Relaxed surfaces of Bi4WO8Te (Ima2)

Miller indices refer to the conventional cell with roughly a = 29.3 Å, b = 5.6 Å, c = 5.6 Å. A slab's termination, or an adsorbate's site, needn't be the most stable one. Unless it was free, the lattice is the bulk crystal's, which may come from another functional.

A (100) slab (16 Bi, 32 O, 4 Te and 4 W atoms), relaxed in r2SCAN:
56
Lattice="7.8858 0 0 0.0296 7.8858 0 0 0 29.396" pbc="T T F"
Te 3.676 3.819 7.455
Te 3.703 7.739 7.484
Bi 2.182 1.886 9.079
Bi 2.149 5.752 9.219
Bi 5.718 5.822 9.43
Bi 5.812 1.793 9.459
O 3.822 1.825 10.565
O 7.657 1.765 10.611
O 5.724 3.749 10.552
O 1.878 3.865 10.633
O 3.894 5.742 10.62
O 7.607 5.776 10.581
O 1.932 7.666 10.633
O 5.695 7.761 10.587
Bi 0.057 4.012 11.793
Bi 0.133 7.851 11.812
Bi 3.787 0.028 11.893
Bi 4.011 3.831 11.918
O 1.81 1.225 12.926
O 1.209 5.714 12.938
O 5.087 1.829 12.951
O 5.703 5.118 12.96
O 7.496 1.666 14.343
O 3.552 5.615 14.347
O 5.624 7.503 14.327
O 1.65 3.571 14.384
W 1.788 1.814 14.703
W 5.745 1.812 14.702
W 1.802 5.757 14.693
W 5.76 5.755 14.694
O 3.537 1.672 15.049
O 1.664 7.514 15.012
O 5.609 3.56 15.069
O 7.511 5.608 15.053
O 5.688 1.175 16.436
O 5.102 5.771 16.445
O 1.194 1.771 16.458
O 1.825 5.168 16.47
Bi 3.801 3.971 17.503
Bi 4.025 7.774 17.478
Bi 0.042 0.07 17.604
Bi 0.118 3.908 17.585
O 3.879 1.799 18.776
O 7.592 1.834 18.815
O 1.917 3.723 18.763
O 5.68 3.818 18.809
O 7.672 5.708 18.785
O 3.837 5.768 18.831
O 5.739 7.692 18.844
O 1.893 7.808 18.763
Bi 5.827 5.735 19.937
Bi 5.703 1.879 19.966
Bi 2.134 1.809 20.177
Bi 2.196 5.829 20.317
Te 3.688 3.796 21.912
Te 3.691 7.762 21.941

A (100) slab (8 Bi, 16 O, 2 Te and 2 W atoms), relaxed in r2SCAN with the first 10 atoms held:
28
Lattice="5.5657 0 0 0 5.5866 0 0 0 27.4113" pbc="T T F"
O 4.121 0.905 12.365
O 4.228 3.698 12.365
W 0 2.56 12.713
W 2.783 5.353 12.713
O 1.445 0.905 13.061
O 1.338 3.698 13.061
O 5.139 2.108 14.468
O 3.209 4.902 14.468
Bi 2.886 2.791 15.557
Bi 5.462 5.584 15.557
Bi 5.466 2.481 7.67
Bi 2.883 5.275 7.67
O 1.15 0.776 8.461
O 1.633 3.569 8.461
O 4.057 1.159 8.837
O 4.292 3.952 8.837
Bi 0.049 0.02 10.163
Bi 2.734 2.814 10.163
O 0.454 2.118 10.874
O 2.329 4.911 10.874
O 4.111 1.195 16.743
O 4.238 3.988 16.743
O 1.334 1.169 16.789
O 1.449 3.963 16.789
Bi 0.074 2.651 18.081
Bi 2.708 5.445 18.081
Te 2.448 2.535 20.152
Te 0.335 5.328 20.152

A (100) slab (8 Bi, 16 O, 2 Te and 2 W atoms), relaxed in r2SCAN with the first 10 atoms held:
28
Lattice="5.5657 0 0 0 5.5866 0 0 0 27.4113" pbc="T T F"
O 4.121 0.905 12.365
O 4.228 3.698 12.365
W 0 2.56 12.713
W 2.783 5.353 12.713
O 1.445 0.905 13.061
O 1.338 3.698 13.061
O 5.139 2.108 14.468
O 3.209 4.902 14.468
Bi 2.886 2.791 15.557
Bi 5.462 5.584 15.557
Bi 5.465 2.484 7.655
Bi 2.883 5.277 7.655
O 1.162 0.79 8.463
O 1.621 3.583 8.463
O 4.064 1.154 8.828
O 4.285 3.948 8.828
Bi 0.05 0.02 10.154
Bi 2.732 2.813 10.154
O 0.45 2.114 10.873
O 2.333 4.908 10.873
O 1.35 1.194 16.724
O 1.433 3.987 16.724
O 4.114 1.187 16.759
O 4.235 3.981 16.759
Bi 0.079 2.704 18.074
Bi 2.703 5.498 18.074
Te 2.761 2.532 20.032
Te 0.021 5.325 20.032

A (611) slab (32 Bi, 64 O, 8 Te and 8 W atoms), relaxed in r2SCAN with the first 47 atoms held:
112
Lattice="7.8858 0 0 -0.0444 18.8339 0 0 0 27.1111" pbc="T T F"
O 7.752 15.947 11.501
O 3.749 15.922 11.564
Bi 1.944 3.624 11.75
O 7.507 10.09 11.692
Bi 5.79 3.563 11.826
Bi 4.029 6.763 11.841
Te 3.79 0.864 12.01
Te 7.733 0.864 12.01
Bi 7.826 6.671 11.956
W 1.813 10.27 12.023
W 5.756 10.27 12.023
O 3.564 10.632 12.13
Bi 4.014 13.665 12.345
Bi 5.857 16.893 12.325
Bi 1.817 16.832 12.401
O 3.839 4.63 12.501
O 7.721 4.574 12.539
Bi 7.811 13.573 12.459
O 5.738 12.026 12.642
O 1.192 11.646 13.113
O 1.777 14.666 13.088
O 5.785 14.72 13.053
O 1.675 8.9 13.167
O 5.752 6.818 13.506
O 5.618 9.441 13.605
O 1.871 3.372 14.028
O 1.207 6.439 13.977
O 5.75 3.349 14.088
O 7.706 13.445 14.632
O 3.824 13.47 14.569
Bi 5.902 1.148 14.818
O 3.579 7.614 14.761
Bi 1.862 1.087 14.894
Bi 0.101 4.287 14.91
Bi 3.898 4.195 15.024
W 1.828 7.794 15.092
W 5.771 7.794 15.092
Te 3.76 17.222 15.078
Te 7.703 17.222 15.078
O 7.522 8.156 15.198
Bi 0.086 11.189 15.413
Bi 1.929 14.417 15.393
Bi 3.883 11.096 15.527
Bi 5.775 14.356 15.469
O 3.793 2.097 15.607
O 7.797 2.154 15.569
O 1.81 9.549 15.71
O 5.776 12.742 7.477
O 1.952 8.143 7.914
O 1.227 11.467 7.906
O 5.819 8.246 8.111
O 7.752 18.281 8.568
O 3.897 18.379 8.636
Bi 0.325 9.163 8.7
Bi 1.89 6.011 8.799
Bi 5.935 6.13 8.761
Te 3.841 3.304 8.895
O 3.604 12.355 8.945
O 1.825 14.446 8.894
Bi 4.1 9.093 8.957
Te 7.771 3.421 9.064
W 1.853 12.627 9.082
W 5.8 12.718 9.194
Bi 6.093 0.459 9.324
Bi 2.3 0.712 9.325
Bi -0.017 16.245 9.292
Bi 3.797 16.212 9.348
O 3.832 6.96 9.536
O 7.833 7.07 9.487
O 7.542 13.01 9.541
O 5.592 11.071 10.046
O 5.178 14.207 10.054
O 1.857 17.074 10.092
O 5.782 17.142 10.103
O 1.763 9.328 10.42
O 1.669 12.006 10.78
O 1.815 5.839 11.025
O 5.83 5.861 10.957
O 5.085 8.814 11.013
O 5.64 6.446 16.21
O 1.881 12.2 16.204
O 5.731 12.151 16.22
O 5.104 9.128 16.292
O 1.866 4.354 16.524
O 1.65 7.055 16.722
O 5.212 3.911 16.924
O 1.904 1.025 17.128
O 5.9 0.993 17.08
O 7.796 11.054 17.603
O 3.801 11.004 17.693
O 7.587 5.07 17.771
Bi 2.359 17.296 17.802
Bi 6.235 17.347 17.802
Bi 7.866 1.726 17.933
Bi 3.961 1.768 17.873
W 5.809 5.149 18.185
W 1.874 5.174 18.212
O 3.638 5.584 18.214
Te 3.83 14.709 18.186
Te 7.776 14.701 18.16
Bi 0.307 8.277 18.35
Bi 4.385 8.54 18.371
Bi 5.889 11.815 18.415
Bi 1.85 11.661 18.474
O 3.943 18.52 18.499
O 7.79 18.555 18.607
O 5.836 6.953 18.792
O 1.812 9.563 19.024
O 5.894 9.743 19.103
O 1.813 3.758 19.212
O 1.261 6.609 19.267
O 5.727 4.159 19.585

A (510) slab (24 Bi, 48 O, 6 Te and 6 W atoms), relaxed in r2SCAN with the first 33 atoms held:
84
Lattice="5.5866 0 0 -2.7933 20.209 0 0 0 28.231" pbc="T T F"
Bi -0.139 15.419 11.678
O 3.698 1.791 12.001
O 0.905 1.717 12.079
Te -0.258 12.111 12.28
O 2.108 19.692 12.39
O 2.108 3.944 12.788
O 3.964 6.922 13.042
Bi -0.139 8.709 12.982
O 1.171 6.855 13.112
W 5.353 1.049 13.289
Bi -0.003 4.956 13.304
Bi 2.791 17.351 13.274
O 1.171 15.385 13.536
O -1.622 15.451 13.466
Bi 2.655 13.598 13.597
O -0.685 18.363 13.79
O 4.902 2.615 14.188
Te 2.535 10.195 14.298
O 0.905 0.38 14.499
O 3.698 0.306 14.577
Bi 2.655 6.887 14.9
O 1.173 4.959 15.139
O 3.967 5.015 15.08
Bi 2.791 3.182 15.172
W -0.234 19.342 15.307
Bi -0.003 15.292 15.443
O -1.62 13.516 15.476
O 1.173 13.46 15.535
Bi -0.139 11.587 15.715
O 0.905 18.168 16.038
O -1.889 18.094 16.115
Te -0.258 8.279 16.316
O 2.108 15.86 16.427
O 1.21 0.949 7.438
O 3.926 0.972 7.475
Bi 2.612 2.604 7.562
Bi -0.259 19.308 7.674
Te -0.335 16.062 8.137
O 1.191 5.369 8.209
O 4.691 3.555 8.296
Bi 5.38 0.831 9.107
O -1.868 19.153 9.115
Bi -0.241 8.94 9.223
O 1.066 10.723 9.166
O 4.003 10.692 9.152
W -0.1 4.863 9.262
Bi -0.262 12.51 9.298
O 0.972 19.377 9.447
Bi 2.808 17.075 9.473
O 2.196 2.222 9.617
O 4.634 6.426 9.616
Te 2.507 13.959 10.122
O 3.739 4.21 10.715
O 0.859 4.258 10.672
Bi 2.544 10.62 10.773
O 1.192 8.649 10.902
O 3.932 8.728 10.931
Bi 2.747 6.893 11.228
W 2.579 3.01 11.307
O -1.643 17.274 11.384
O 1.139 17.267 11.546
Bi 0.069 19.098 11.488
O 2.237 0.039 16.921
O 3.839 3.017 17.085
Bi -0.002 5.11 17.078
O 1.098 3.18 17.318
O 1.248 11.499 17.347
Bi 2.608 9.883 17.371
O 3.977 11.516 17.355
Bi 2.758 13.494 17.376
W 2.552 17.435 17.379
Bi -0.062 1.174 17.486
O -0.705 14.508 17.79
O 2.131 19.17 18.106
Te 2.489 6.335 18.275
O -1.863 16.867 18.521
O 0.882 17.044 18.562
Bi 2.62 2.998 18.887
Bi 0.071 19.688 18.956
O 1.348 1.2 19.112
O 4.03 1.245 19.098
W 0.145 15.441 19.144
O 1.568 14.444 19.399
O -0.659 15.514 20.654
